Relaxed crystal structures

GeNb5Se8 (C2/m), relaxed in r2SCAN:
{"group": "C2/m", "cell": {"a": 18.495, "b": 3.436, "c": 9.351, "beta": 103.09}, "sites": [["Ge", "2a", 0, 0, 0], ["Nb", "2d", 0, 0.5, 0.5], ["Nb", "4i", 0.1403, 0, 0.4987], ["Nb", "4i", 0.213, 0, 0.8721], ["Se", "4i", 0.0695, 0, 0.6992], ["Se", "4i", 0.2593, 0, 0.3406], ["Se", "4i", 0.351, 0, 0.9919], ["Se", "4i", 0.4156, 0, 0.6938]]}

NaNb5Se8 (C2/m), relaxed in r2SCAN:
{"group": "C2/m", "cell": {"a": 18.472, "b": 3.475, "c": 9.415, "beta": 104.38}, "sites": [["Na", "2a", 0, 0, 0], ["Nb", "2d", 0, 0.5, 0.5], ["Nb", "4i", 0.1396, 0, 0.4931], ["Nb", "4i", 0.2135, 0, 0.8736], ["Se", "4i", 0.0725, 0, 0.6925], ["Se", "4i", 0.2595, 0, 0.3412], ["Se", "4i", 0.3528, 0, 0.9982], ["Se", "4i", 0.4192, 0, 0.6989]]}

SrNb5Se8 (C2/m), relaxed in r2SCAN:
{"group": "C2/m", "cell": {"a": 18.331, "b": 3.543, "c": 9.366, "beta": 104.69}, "sites": [["Sr", "2a", 0, 0, 0], ["Nb", "2d", 0, 0.5, 0.5], ["Nb", "4i", 0.1403, 0, 0.486], ["Nb", "4i", 0.2125, 0, 0.8773], ["Se", "4i", 0.0744, 0, 0.689], ["Se", "4i", 0.2603, 0, 0.3408], ["Se", "4i", 0.3544, 0, 0.9988], ["Se", "4i", 0.4223, 0, 0.7045]]}
